Relaxed point defects in Sc2O2S (P63/mmc)

Each is one defect in a periodic cell, named by the atoms that it adds and removes. Nearby atoms may have rearranged, and its site needn't be the most stable one. Unless it was free, the lattice is the bulk crystal's, which may come from another functional.

O in place of one Sc atom (O37S18Sc35, charge -4, atomic moments summing to 0.7 μB), relaxed in r2SCAN:
90
Lattice="10.5846 0 0 5.2923 9.1665 0 0 0 12.5433" pbc="T T T"
O 3.57 2.045 0.827
O 7.084 2.045 0.83
O 10.61 2.051 0.811
O 5.314 5.104 0.849
O 8.846 5.114 0.822
O 12.377 5.123 0.825
O 7.088 8.159 0.822
O 10.618 8.167 0.826
O 14.135 8.167 0.828
Sc 1.789 1.031 1.369
Sc 5.32 1.031 1.376
Sc 8.86 1.04 1.376
Sc 3.552 4.087 1.373
Sc 7.084 4.078 1.367
Sc 10.608 4.089 1.367
Sc 12.375 7.146 1.373
Sc 5.311 7.15 1.367
Sc 8.857 7.15 1.357
S 0.038 0.006 3.091
S 3.561 0.019 3.122
S 7.097 0.023 3.131
S 1.813 3.084 3.081
S 5.328 3.066 3.121
S 8.845 3.085 3.091
S 3.556 6.136 3.12
S 7.077 6.122 3.092
S 10.618 6.128 3.122
Sc 3.547 4.084 4.927
Sc 7.071 4.142 4.923
Sc 5.36 7.106 4.924
Sc 8.776 7.103 4.929
Sc 1.776 1.052 4.997
Sc 10.621 4.066 4.997
Sc 5.452 0.97 5.064
Sc 8.854 1.037 5.085
Sc 12.389 7.292 5.064
O 10.654 2.076 5.264
O 3.57 2.093 5.405
O 7.119 2.227 5.396
O 8.792 5.106 5.419
O 12.419 5.1 5.405
O 7.054 8.116 5.42
O 10.437 8.061 5.395
O 14.311 8.107 5.396
O 5.31 5.101 5.451
O 12.323 9.149 6.267
O 1.959 0.901 7.04
O 10.581 4.303 7.04
O 9.004 1.125 7.127
O 3.57 4.098 7.105
O 7.067 4.103 7.129
O 5.324 7.123 7.13
O 8.83 7.137 7.131
O 5.18 1.146 7.17
O 12.405 6.968 7.172
Sc 7.188 1.924 7.5
Sc 10.734 8.234 7.5
Sc 14.081 8.318 7.501
Sc 3.459 2.06 7.598
Sc 12.336 5.022 7.599
Sc 5.317 5.107 7.621
Sc 8.855 5.096 7.609
Sc 7.074 8.178 7.611
S 7.109 0.032 9.441
S 0.058 0.004 9.493
S 3.578 0.02 9.468
S 1.814 3.087 9.463
S 5.335 3.093 9.467
S 8.85 3.11 9.488
S 3.581 6.131 9.468
S 7.085 6.129 9.469
S 10.624 6.149 9.467
Sc 3.555 2.045 11.226
Sc 10.594 2.038 11.17
Sc 7.093 2.068 11.218
Sc 5.308 5.1 11.242
Sc 8.846 5.093 11.215
Sc 12.371 5.11 11.223
Sc 7.068 8.168 11.213
Sc 10.606 8.159 11.212
Sc 14.163 8.162 11.214
O 12.381 7.156 11.749
O 1.799 1.04 11.757
O 5.332 1.032 11.75
O 8.84 1.03 11.755
O 3.553 4.087 11.772
O 7.068 4.095 11.779
O 10.62 4.091 11.755
O 5.318 7.126 11.78
O 8.853 7.148 11.753

S in place of one Sc atom (O36S19Sc35, charge +1), loosely relaxed in r2SCAN:
90
Lattice="10.5846 0 0 5.2923 9.1665 0 0 0 12.5433" pbc="T T T"
O 5.292 5.094 0.723
O 3.532 2.029 0.818
O 7.05 2.028 0.818
O 8.824 5.101 0.817
O 12.342 5.101 0.817
O 7.066 8.148 0.817
O 10.585 8.149 0.829
O 14.101 8.149 0.818
O 10.584 2.037 0.897
Sc 3.523 4.071 1.323
Sc 7.058 4.071 1.325
Sc 5.29 7.134 1.326
Sc 1.779 1.007 1.416
Sc 5.29 1.01 1.379
Sc 8.802 1.008 1.417
Sc 10.582 4.093 1.416
Sc 8.827 7.134 1.379
Sc 12.339 7.132 1.379
S 3.531 0 3.133
S 7.052 -0.001 3.132
S 1.786 3.069 3.118
S 5.292 3.073 3.095
S 8.797 3.069 3.117
S 3.543 6.103 3.095
S 7.043 6.103 3.095
S 10.585 6.115 3.132
S 5.292 9.142 3.117
Sc 5.291 1.016 4.898
Sc 3.535 4.078 4.909
Sc 7.047 4.079 4.908
Sc 5.291 7.119 4.908
Sc 8.823 7.131 4.897
Sc 12.345 7.13 4.897
Sc 1.727 1.04 4.97
Sc 8.852 1.038 4.97
Sc 10.584 4.03 4.971
O 10.581 2.034 5.334
O 3.554 2.059 5.414
O 7.027 2.061 5.413
O 5.291 5.093 5.45
O 8.791 5.103 5.415
O 12.379 5.104 5.415
O 7.05 8.116 5.415
O 10.584 8.148 5.427
O 14.119 8.113 5.413
O 1.896 0.945 7.07
O 8.68 0.939 7.066
O 5.292 0.994 7.069
O 3.525 4.073 7.099
O 7.059 4.075 7.099
O 10.586 4.222 7.073
O 5.293 7.133 7.099
O 8.84 7.141 7.068
O 12.327 7.142 7.068
Sc 3.546 2.014 7.535
Sc 7.039 2.014 7.536
Sc 8.832 5.12 7.533
Sc 12.337 5.121 7.535
Sc 7.085 8.147 7.533
Sc 14.083 8.146 7.535
Sc 5.291 5.093 7.6
Sc 10.584 8.149 7.598
S 10.58 2.035 8.371
S 10.586 0.133 9.309
S 8.939 2.99 9.307
S 12.224 2.985 9.306
S 3.524 0.002 9.446
S 7.06 0.002 9.447
S 5.289 3.038 9.416
S 7.069 6.12 9.418
S 10.584 6.109 9.445
S 14.096 6.118 9.416
Sc 5.292 5.093 11.146
Sc 3.557 1.989 11.246
Sc 7.027 1.99 11.247
Sc 8.848 5.142 11.245
Sc 12.322 5.143 11.245
Sc 7.113 8.147 11.246
Sc 10.585 8.149 11.202
Sc 14.056 8.146 11.247
Sc 10.583 2.036 11.428
O 3.463 4.037 11.648
O 7.12 4.037 11.647
O 5.292 7.203 11.647
O 1.747 1.028 11.747
O 8.837 1.028 11.747
O 10.584 4.054 11.746
O 5.292 1.009 11.754
O 8.829 7.134 11.755
O 12.34 7.134 11.754

S in place of one Sc atom (O36S19Sc35, charge -1), loosely relaxed in r2SCAN:
90
Lattice="10.5846 0 0 5.2923 9.1665 0 0 0 12.5433" pbc="T T T"
O 3.519 2.036 0.834
O 7.058 2.027 0.823
O 10.591 2.031 0.802
O 5.302 5.081 0.841
O 8.828 5.091 0.826
O 12.346 5.077 0.825
O 10.586 8.145 0.828
O 7.052 8.154 0.835
O 14.122 8.154 0.825
Sc 1.758 1.02 1.337
Sc 5.286 1.02 1.333
Sc 8.831 1.022 1.309
Sc 3.533 4.071 1.347
Sc 7.06 4.069 1.345
Sc 10.584 4.06 1.323
Sc 5.296 7.12 1.347
Sc 8.814 7.128 1.339
Sc 12.356 7.121 1.323
S 5.301 3.046 3.126
S 8.825 3.052 3.128
S 7.056 6.106 3.119
S 10.586 6.122 3.137
S 14.115 6.117 3.11
S 12.333 9.155 3.124
S 10.584 0.022 3.162
S 12.322 3.041 3.173
S 8.819 9.165 3.152
Sc 8.749 0.957 4.816
Sc 5.285 1.015 4.945
Sc 3.54 4.073 4.918
Sc 7.047 4.067 4.922
Sc 10.603 4.172 4.913
Sc 5.286 7.118 4.921
Sc 8.807 7.127 4.94
Sc 12.351 7.132 4.94
Sc 1.801 0.991 5.01
O 7.062 2.023 5.445
O 3.563 2.063 5.426
O 5.288 5.095 5.426
O 8.781 5.095 5.419
O 12.414 5.127 5.409
O 7.036 8.094 5.426
O 14.106 8.135 5.442
O 10.469 2.073 5.525
O 10.584 8.144 5.464
O 1.959 0.896 7.023
O 10.657 4.314 7.01
O 8.825 0.922 7.063
O 5.306 1.023 7.096
O 3.543 4.074 7.085
O 7.004 4.09 7.083
O 5.286 7.108 7.089
O 8.821 7.113 7.094
O 12.365 7.133 7.108
S 9.827 2.324 7.178
Sc 3.5 2.025 7.626
Sc 7.049 2.08 7.617
Sc 5.286 5.088 7.619
Sc 8.823 5.059 7.591
Sc 12.388 5.091 7.636
Sc 10.583 8.142 7.623
Sc 7.058 8.164 7.627
Sc 14.151 8.084 7.67
S 5.297 3.049 9.418
S 3.545 6.097 9.43
S 7.065 6.097 9.421
S 10.589 6.116 9.433
S 8.838 9.152 9.433
S 12.359 9.165 9.404
S 1.792 3.065 9.451
S 8.781 3.055 9.453
S 5.296 9.121 9.454
Sc 10.606 2.026 11.109
Sc 3.516 2.049 11.189
Sc 7.059 2.034 11.201
Sc 5.308 5.084 11.214
Sc 8.826 5.093 11.198
Sc 12.356 5.066 11.189
Sc 7.043 8.146 11.191
Sc 10.588 8.142 11.202
Sc 14.142 8.148 11.195
O 1.773 1.01 11.731
O 5.292 1.017 11.735
O 8.819 1.016 11.722
O 7.06 4.069 11.747
O 10.579 4.069 11.724
O 8.819 7.127 11.742
O 12.36 7.124 11.733
O 3.554 4.081 11.756
O 5.298 7.099 11.76

S in place of one Sc atom (O36S19Sc35, charge -3), loosely relaxed in r2SCAN:
90
Lattice="10.5846 0 0 5.2923 9.1665 0 0 0 12.5433" pbc="T T T"
O 3.501 2.03 0.797
O 7.068 2.03 0.803
O 10.579 2.062 0.794
O 5.284 5.096 0.844
O 8.822 5.104 0.817
O 12.338 5.104 0.83
O 7.049 8.166 0.807
O 10.555 8.171 0.827
O 14.067 8.161 0.845
Sc 1.732 1.038 1.304
Sc 5.283 1.035 1.33
Sc 8.832 1.041 1.332
Sc 3.518 4.077 1.342
Sc 7.054 4.078 1.345
Sc 10.579 4.075 1.343
Sc 8.806 7.137 1.344
Sc 5.276 7.135 1.351
Sc 12.307 7.135 1.366
S 3.522 0.022 3.126
S 7.044 0.019 3.135
S 10.578 0.006 3.086
S 5.308 3.07 3.065
S 8.823 3.067 3.11
S 12.356 3.074 3.097
S 7.055 6.122 3.086
S 10.565 6.121 3.135
S 14.098 6.124 3.092
Sc 1.798 1.049 4.923
Sc 5.315 1.058 4.919
Sc 3.549 4.137 4.885
Sc 7.063 4.094 4.907
Sc 5.277 7.123 4.895
Sc 8.783 7.148 4.943
Sc 12.312 7.134 4.916
Sc 8.859 1.036 5.003
Sc 10.585 4.033 5.018
O 3.657 2.188 5.348
O 10.624 2.013 5.356
O 7.051 2.107 5.398
O 5.318 5.099 5.397
O 8.773 5.116 5.411
O 12.381 5.109 5.4
O 6.994 8.093 5.374
O 14.097 8.089 5.381
O 10.551 8.175 5.444
O 2.334 0.807 6.83
O 8.56 0.856 7.021
O 10.574 4.321 7.045
O 5.271 7.106 7.03
O 5.336 1.049 7.083
O 3.56 4.146 7.06
O 7.046 4.098 7.082
O 8.786 7.144 7.096
O 12.279 7.134 7.068
Sc 14.043 8.113 7.545
Sc 3.605 2.1 7.561
Sc 7.104 2.05 7.613
Sc 5.308 5.12 7.596
Sc 8.833 5.094 7.611
Sc 12.321 5.094 7.6
Sc 7.03 8.242 7.602
Sc 10.536 8.179 7.604
S 11.03 1.223 8.773
S 3.526 0.01 9.447
S 5.303 3.074 9.426
S 1.919 3.265 9.426
S 7.066 6.098 9.443
S 14.088 6.105 9.443
S 10.564 6.152 9.438
S 5.085 8.606 9.447
S 12.311 9.16 9.45
S 8.726 3.135 9.479
Sc 10.581 2.128 11.059
Sc 3.516 2.057 11.179
Sc 7.067 2.06 11.183
Sc 5.282 5.098 11.222
Sc 8.797 5.09 11.188
Sc 12.346 5.109 11.196
Sc 7.038 8.13 11.21
Sc 10.551 8.168 11.195
Sc 14.024 8.145 11.275
O 1.725 1.018 11.665
O 5.281 1.042 11.736
O 8.841 1.019 11.699
O 10.583 4.111 11.724
O 8.797 7.14 11.743
O 3.537 4.089 11.769
O 7.023 4.093 11.772
O 5.26 7.108 11.793
O 12.291 7.133 11.769

S in place of one Sc atom (O36S19Sc35, charge -5), loosely relaxed in r2SCAN:
90
Lattice="10.5846 0 0 5.2923 9.1665 0 0 0 12.5433" pbc="T T T"
O 3.573 2.048 0.819
O 7.083 2.047 0.833
O 10.609 2.051 0.808
O 8.847 5.117 0.84
O 12.379 5.125 0.818
O 7.09 8.16 0.839
O 10.625 8.172 0.834
O 14.134 8.167 0.833
O 5.313 5.104 0.863
Sc 1.792 1.04 1.355
Sc 5.319 1.04 1.358
Sc 8.859 1.041 1.354
Sc 3.555 4.089 1.359
Sc 7.077 4.083 1.371
Sc 10.616 4.087 1.354
Sc 5.311 7.144 1.37
Sc 12.38 7.142 1.356
Sc 8.862 7.154 1.358
S 1.836 3.097 3.048
S 3.569 0.022 3.131
S 7.084 0.016 3.138
S 5.323 3.072 3.113
S 8.83 3.091 3.086
S 3.557 6.129 3.109
S 7.086 6.129 3.105
S 10.621 6.135 3.129
S 5.326 9.161 3.089
Sc 3.554 4.088 4.926
Sc 7.073 4.153 4.933
Sc 5.366 7.106 4.933
Sc 8.814 1.016 5.002
Sc 1.797 1.051 4.976
Sc 10.627 4.087 4.976
Sc 8.806 7.123 4.959
Sc 5.429 0.997 5.065
O 10.706 2.109 5.104
Sc 12.398 7.248 5.058
O 3.581 2.105 5.397
O 7.062 2.236 5.381
O 8.795 5.123 5.425
O 12.432 5.103 5.396
O 7.067 8.113 5.426
O 10.498 8.093 5.422
O 14.282 8.051 5.381
O 5.307 5.102 5.454
O 7.166 0.07 6.39
O 1.979 0.904 7.023
O 10.591 4.321 7.023
O 3.566 4.097 7.109
O 7.063 4.121 7.132
O 5.335 7.114 7.133
O 8.843 7.145 7.136
O 5.148 1.121 7.158
O 12.367 6.955 7.156
S 9.473 1.395 7.297
Sc 7.102 1.963 7.544
Sc 10.74 8.24 7.537
Sc 14.069 8.22 7.542
Sc 3.448 2.069 7.632
Sc 12.335 5.008 7.634
Sc 5.319 5.109 7.647
Sc 8.864 5.09 7.63
Sc 7.075 8.191 7.631
S 3.568 0.007 9.473
S 7.089 0.02 9.461
S 1.788 3.068 9.485
S 5.32 3.076 9.458
S 3.56 6.126 9.459
S 7.08 6.126 9.479
S 10.611 6.143 9.471
S 8.793 3.153 9.586
S 5.363 9.095 9.587
Sc 10.603 2.048 11.13
Sc 3.55 2.059 11.198
Sc 7.1 2.088 11.205
Sc 5.313 5.104 11.234
Sc 8.845 5.1 11.225
Sc 12.378 5.1 11.197
Sc 7.076 8.167 11.226
Sc 10.616 8.167 11.207
Sc 14.178 8.162 11.205
O 5.326 1.036 11.75
O 12.38 7.149 11.749
O 1.807 1.04 11.768
O 8.832 1.026 11.76
O 3.563 4.095 11.769
O 7.049 4.111 11.804
O 10.623 4.1 11.767
O 5.32 7.104 11.804
O 8.865 7.154 11.772

S in place of one Sc atom (O36S19Sc35, charge -2, atomic moments summing to 0.7 μB), loosely relaxed in r2SCAN:
90
Lattice="10.5846 0 0 5.2923 9.1665 0 0 0 12.5433" pbc="T T T"
O 3.505 2.032 0.796
O 7.067 2.032 0.8
O 10.579 2.087 0.846
O 5.288 5.116 0.826
O 8.81 5.121 0.827
O 12.352 5.121 0.83
O 7.06 8.177 0.807
O 10.576 8.165 0.817
O 14.098 8.17 0.818
Sc 1.744 1.042 1.339
Sc 5.286 1.03 1.334
Sc 8.827 1.038 1.349
Sc 3.524 4.083 1.344
Sc 7.051 4.082 1.346
Sc 5.288 7.145 1.342
Sc 8.815 7.149 1.349
Sc 10.58 4.113 1.385
Sc 12.338 7.149 1.353
S 3.524 0.013 3.123
S 7.054 0.012 3.124
S 1.773 3.067 3.11
S 5.293 3.057 3.077
S 8.811 3.066 3.113
S 7.056 6.112 3.086
S 10.581 6.121 3.132
S 14.11 6.113 3.091
S 5.29 9.161 3.096
Sc 5.294 1.03 4.913
Sc 3.532 4.079 4.894
Sc 7.058 4.072 4.9
Sc 5.289 7.089 4.873
Sc 8.824 7.112 4.901
Sc 12.335 7.118 4.9
Sc 1.751 1.02 4.973
Sc 8.844 1.023 4.99
Sc 10.588 4.015 5.015
O 10.593 2.005 5.353
O 3.573 2.09 5.392
O 7.025 2.079 5.402
O 5.299 5.06 5.391
O 8.783 5.089 5.405
O 12.388 5.095 5.401
O 7.04 8.065 5.373
O 14.119 8.076 5.376
O 10.575 8.158 5.429
O 2.075 0.821 6.985
O 8.566 0.848 7.018
O 5.289 7.064 7.006
O 5.297 1.019 7.081
O 3.547 4.091 7.058
O 7.047 4.081 7.07
O 10.586 4.288 7.054
O 8.847 7.111 7.065
O 12.305 7.121 7.059
Sc 7.088 8.088 7.513
Sc 14.068 8.097 7.513
Sc 3.537 2.037 7.574
Sc 7.07 2.028 7.59
Sc 5.296 5.076 7.583
Sc 8.844 5.07 7.593
Sc 12.33 5.084 7.586
Sc 10.577 8.158 7.599
S 10.739 1.561 8.84
S 5.233 8.779 9.317
S 3.504 0.012 9.441
S 7.047 0.002 9.442
S 5.291 3.064 9.421
S 7.052 6.126 9.421
S 14.121 6.137 9.42
S 10.578 6.151 9.44
S 1.936 3.25 9.45
S 8.675 3.182 9.48
Sc 3.522 2.063 11.188
Sc 7.056 2.06 11.19
Sc 10.566 2.19 11.231
Sc 5.291 5.107 11.207
Sc 8.796 5.13 11.206
Sc 12.364 5.14 11.206
Sc 7.065 8.157 11.217
Sc 10.576 8.175 11.191
Sc 14.081 8.161 11.229
O 1.708 1.042 11.676
O 5.284 1.041 11.733
O 8.861 1.036 11.695
O 5.286 7.144 11.748
O 8.81 7.157 11.743
O 12.34 7.159 11.75
O 3.545 4.103 11.764
O 7.031 4.101 11.766
O 10.581 4.163 11.763

S in place of one Sc atom (O36S19Sc35, charge -4, atomic moments summing to 0.7 μB), loosely relaxed in r2SCAN:
90
Lattice="10.5846 0 0 5.2923 9.1665 0 0 0 12.5433" pbc="T T T"
O 3.55 2.044 0.825
O 7.076 2.045 0.836
O 10.605 2.049 0.808
O 8.846 5.117 0.837
O 12.365 5.11 0.826
O 7.089 8.16 0.837
O 10.62 8.17 0.837
O 14.127 8.163 0.837
O 5.305 5.102 0.858
Sc 1.776 1.032 1.355
Sc 5.308 1.04 1.355
Sc 8.853 1.039 1.358
Sc 3.544 4.084 1.361
Sc 7.075 4.084 1.369
Sc 10.601 4.078 1.355
Sc 5.308 7.142 1.368
Sc 12.374 7.134 1.355
Sc 8.855 7.151 1.357
S 3.566 0.02 3.141
S 1.794 3.073 3.097
S 5.313 3.071 3.109
S 8.826 3.082 3.096
S 3.552 6.12 3.109
S 7.09 6.131 3.103
S 10.619 6.136 3.142
S 5.316 9.16 3.099
S 7.074 0.011 3.151
Sc 3.549 4.085 4.923
Sc 7.077 4.158 4.923
Sc 5.375 7.101 4.923
Sc 1.791 1.028 4.985
Sc 5.392 1.029 5.039
Sc 8.74 0.967 5
Sc 10.605 4.093 4.985
Sc 8.837 7.141 4.958
Sc 12.404 7.206 5.036
O 10.602 2.049 5.213
O 3.57 2.096 5.393
O 7.054 2.235 5.385
O 5.306 5.098 5.446
O 8.8 5.136 5.423
O 12.418 5.096 5.395
O 14.278 8.034 5.383
O 7.082 8.11 5.423
O 10.548 8.13 5.44
O 7.297 0.138 6.482
O 1.998 0.899 7.018
O 10.592 4.333 7.019
O 5.178 1.135 7.143
O 3.563 4.095 7.101
O 7.071 4.128 7.12
O 12.383 6.971 7.141
O 5.346 7.111 7.119
O 8.868 7.16 7.127
S 9.687 1.502 7.29
Sc 7.104 1.998 7.549
Sc 14.099 8.202 7.546
Sc 10.758 8.25 7.55
Sc 3.464 2.071 7.637
Sc 12.34 5.018 7.637
Sc 5.319 5.107 7.639
Sc 8.868 5.11 7.627
Sc 7.092 8.183 7.625
S 7.11 0.031 9.447
S 3.573 0.008 9.466
S 1.786 3.067 9.479
S 5.318 3.076 9.453
S 8.78 3.126 9.548
S 3.557 6.124 9.451
S 7.082 6.128 9.467
S 10.611 6.149 9.467
S 5.328 9.099 9.544
Sc 10.598 2.048 11.132
Sc 3.539 2.059 11.196
Sc 7.092 2.083 11.212
Sc 5.309 5.104 11.231
Sc 8.842 5.101 11.219
Sc 12.37 5.093 11.196
Sc 7.073 8.165 11.219
Sc 10.61 8.165 11.211
Sc 14.166 8.159 11.212
O 5.318 1.035 11.749
O 12.375 7.144 11.749
O 1.789 1.03 11.755
O 8.83 1.025 11.759
O 3.558 4.093 11.769
O 7.054 4.109 11.796
O 10.607 4.091 11.756
O 5.318 7.114 11.794
O 8.855 7.153 11.764

Sc in place of one O atom (O35S18Sc37, charge +1, atomic moments summing to 1.6 μB), loosely relaxed in r2SCAN:
90
Lattice="10.5846 0 0 5.2923 9.1665 0 0 0 12.5433" pbc="T T T"
O 3.604 2.072 0.77
O 6.984 2.071 0.77
O 5.293 5.093 0.776
O 8.753 5.137 0.771
O 12.417 5.14 0.77
O 7.061 8.069 0.771
O 10.585 8.147 0.813
O 14.108 8.069 0.771
Sc 1.982 0.895 1.238
Sc 8.606 0.895 1.24
Sc 10.585 4.325 1.238
Sc 5.292 1.018 1.325
Sc 3.562 4.093 1.291
Sc 7.027 4.091 1.293
Sc 5.293 7.094 1.293
Sc 8.823 7.131 1.324
Sc 12.348 7.13 1.325
Sc 10.592 2.044 2.822
S 1.98 3.177 3.135
S 8.608 3.172 3.144
S 10.586 6.124 3.15
S 5.288 8.924 3.145
S 8.832 9.16 3.15
S 5.294 3.06 3.157
S 3.534 6.11 3.156
S 7.054 6.11 3.155
S 12.337 9.159 3.151
Sc 5.292 1.018 4.942
Sc 8.819 7.128 4.941
Sc 12.349 7.128 4.941
Sc 1.845 0.969 4.999
Sc 8.739 0.97 4.992
Sc 3.555 4.088 4.977
Sc 7.03 4.086 4.977
Sc 10.583 4.168 5.001
Sc 5.291 7.098 4.976
O 10.588 2.04 5.142
O 3.542 2.029 5.487
O 7.041 2.028 5.487
O 5.292 5.091 5.498
O 8.819 5.11 5.487
O 12.35 5.108 5.486
O 7.071 8.137 5.486
O 10.585 8.147 5.459
O 14.099 8.138 5.486
O 1.719 1.043 7.084
O 5.292 1.015 7.107
O 8.867 1.043 7.082
O 10.584 4.024 7.084
O 3.527 4.072 7.116
O 7.058 4.073 7.116
O 5.292 7.132 7.116
O 8.824 7.131 7.108
O 12.345 7.131 7.107
Sc 3.534 2.039 7.631
Sc 7.053 2.039 7.63
Sc 5.293 5.093 7.641
Sc 8.817 5.097 7.632
Sc 12.354 5.097 7.632
Sc 7.058 8.143 7.632
Sc 10.585 8.149 7.619
Sc 14.113 8.144 7.63
Sc 10.585 2.037 7.675
S 3.514 0.007 9.393
S 7.07 0.007 9.392
S 10.584 0.002 9.406
S 5.293 3.049 9.392
S 8.822 3.054 9.406
S 12.346 3.053 9.405
S 7.06 6.112 9.394
S 10.584 6.094 9.393
S 14.108 6.113 9.392
Sc 3.544 2.045 11.17
Sc 7.044 2.045 11.171
Sc 10.586 2.038 11.181
Sc 5.294 5.093 11.157
Sc 8.808 5.1 11.172
Sc 12.364 5.102 11.171
Sc 7.057 8.133 11.172
Sc 10.586 8.148 11.179
Sc 14.114 8.133 11.172
O 1.747 1.031 11.726
O 5.294 1.002 11.682
O 8.841 1.03 11.726
O 3.537 4.078 11.67
O 7.049 4.077 11.671
O 10.587 4.053 11.726
O 5.293 7.12 11.671
O 8.835 7.137 11.683
O 12.336 7.138 11.682

Sc in place of one O atom (O35S18Sc37, charge +3), relaxed in r2SCAN:
90
Lattice="10.5846 0 0 5.2923 9.1665 0 0 0 12.5433" pbc="T T T"
O 3.564 2.045 0.775
O 7.018 2.044 0.775
O 5.292 5.093 0.751
O 8.796 5.12 0.776
O 12.373 5.119 0.776
O 7.068 8.113 0.776
O 10.585 8.148 0.82
O 14.1 8.112 0.775
Sc 1.925 0.925 1.235
Sc 8.658 0.924 1.239
Sc 10.584 4.26 1.234
Sc 5.291 1.016 1.324
Sc 3.57 4.098 1.255
Sc 7.015 4.097 1.256
Sc 5.292 7.082 1.257
Sc 8.822 7.13 1.324
Sc 12.346 7.129 1.324
S 3.526 0.003 3.141
S 7.057 0 3.141
S 5.295 3.066 3.131
S 1.969 3.17 3.076
S 8.618 3.159 3.071
S 3.539 6.108 3.131
S 7.049 6.107 3.131
S 10.586 6.106 3.141
S 5.283 8.941 3.072
Sc 10.592 2.043 3.168
Sc 5.293 1.017 4.93
Sc 8.821 7.129 4.929
Sc 12.349 7.13 4.929
Sc 8.673 0.932 5.048
Sc 3.572 4.099 4.976
Sc 7.016 4.099 4.974
Sc 5.294 7.081 4.974
Sc 1.914 0.933 5.055
Sc 10.586 4.246 5.056
O 10.587 2.039 5.215
O 10.585 8.147 5.443
O 3.55 2.044 5.474
O 7.037 2.045 5.473
O 5.293 5.091 5.488
O 8.805 5.106 5.473
O 12.367 5.107 5.474
O 7.061 8.127 5.473
O 14.11 8.126 5.473
O 1.74 1.032 7.09
O 5.293 1.015 7.098
O 8.846 1.033 7.088
O 10.585 4.048 7.091
O 3.534 4.078 7.11
O 7.052 4.078 7.109
O 5.293 7.123 7.108
O 8.824 7.131 7.097
O 12.346 7.132 7.098
Sc 3.549 2.046 7.644
Sc 7.04 2.046 7.642
Sc 8.806 5.106 7.644
Sc 12.367 5.106 7.645
Sc 7.06 8.129 7.644
Sc 10.586 8.149 7.617
Sc 14.112 8.13 7.642
Sc 10.586 2.037 7.655
Sc 5.294 5.094 7.65
S 3.513 0.007 9.405
S 7.071 0.008 9.406
S 5.293 3.048 9.399
S 1.765 3.055 9.388
S 8.819 3.056 9.387
S 7.061 6.113 9.399
S 10.584 6.094 9.406
S 14.108 6.114 9.399
S 5.292 9.164 9.388
Sc 10.585 2.037 11.071
Sc 5.294 5.093 11.135
Sc 3.539 2.039 11.165
Sc 7.048 2.039 11.166
Sc 8.815 5.1 11.165
Sc 12.357 5.1 11.165
Sc 7.061 8.139 11.165
Sc 10.586 8.148 11.183
Sc 14.111 8.139 11.167
O 5.292 1.012 11.695
O 1.702 1.054 11.742
O 8.885 1.055 11.744
O 10.585 4.001 11.743
O 3.53 4.075 11.674
O 7.056 4.074 11.675
O 5.293 7.129 11.675
O 8.825 7.132 11.697
O 12.344 7.131 11.696

Sc in place of one O atom (O35S18Sc37, charge +5), loosely relaxed in r2SCAN:
90
Lattice="10.5846 0 0 5.2923 9.1665 0 0 0 12.5433" pbc="T T T"
O 5.293 5.092 0.728
O 3.583 2.028 0.775
O 6.997 2.027 0.774
O 8.8 5.146 0.775
O 12.368 5.144 0.775
O 7.094 8.102 0.774
O 10.584 8.148 0.815
O 14.075 8.1 0.773
Sc 3.588 4.108 1.231
Sc 6.997 4.105 1.232
Sc 5.291 7.061 1.232
Sc 2.03 0.861 1.289
Sc 8.552 0.862 1.291
Sc 5.291 1.011 1.314
Sc 10.582 4.38 1.288
Sc 8.827 7.133 1.314
Sc 12.341 7.131 1.314
S 1.899 3.132 2.905
S 8.691 3.119 2.889
S 5.285 9.024 2.885
S 5.294 3.07 3.12
S 3.542 6.106 3.12
S 7.046 6.106 3.12
S 10.585 6.126 3.152
S 8.834 9.159 3.154
S 12.334 9.157 3.151
Sc 10.59 2.044 3.39
Sc 5.293 1.023 4.932
Sc 8.817 7.127 4.933
Sc 12.354 7.127 4.932
Sc 3.586 4.107 4.967
Sc 7.002 4.107 4.966
Sc 5.294 7.064 4.966
Sc 1.956 0.911 5.107
Sc 8.633 0.911 5.098
Sc 10.586 4.293 5.106
O 10.585 2.036 5.307
O 7.04 2.061 5.45
O 10.586 8.148 5.443
O 14.127 8.123 5.449
O 3.547 2.061 5.453
O 5.293 5.093 5.48
O 8.793 5.095 5.452
O 12.379 5.096 5.452
O 7.045 8.123 5.452
O 1.756 1.025 7.105
O 5.294 1.019 7.092
O 8.83 1.025 7.1
O 3.539 4.081 7.1
O 7.047 4.081 7.098
O 10.586 4.064 7.104
O 5.293 7.118 7.098
O 8.821 7.131 7.09
O 12.351 7.13 7.091
Sc 10.587 8.15 7.616
Sc 10.585 2.037 7.659
Sc 3.56 2.057 7.655
Sc 7.029 2.056 7.651
Sc 5.294 5.094 7.655
Sc 8.792 5.111 7.653
Sc 12.381 5.111 7.655
Sc 7.057 8.115 7.653
Sc 14.116 8.116 7.651
S 3.5 0.015 9.421
S 7.084 0.015 9.42
S 5.293 3.049 9.405
S 1.774 3.06 9.38
S 8.81 3.06 9.378
S 7.061 6.113 9.405
S 10.584 6.079 9.42
S 14.108 6.114 9.405
S 5.292 9.154 9.378
Sc 10.585 2.036 10.958
Sc 5.294 5.093 11.115
Sc 3.533 2.039 11.167
Sc 7.053 2.038 11.167
Sc 8.819 5.095 11.166
Sc 12.353 5.095 11.166
Sc 7.058 8.144 11.166
Sc 10.586 8.148 11.169
Sc 14.112 8.144 11.167
O 5.292 1.015 11.686
O 3.523 4.07 11.676
O 7.063 4.069 11.675
O 5.293 7.137 11.675
O 8.823 7.129 11.687
O 12.346 7.129 11.686
O 1.619 1.1 11.838
O 8.965 1.101 11.837
O 10.583 3.907 11.837
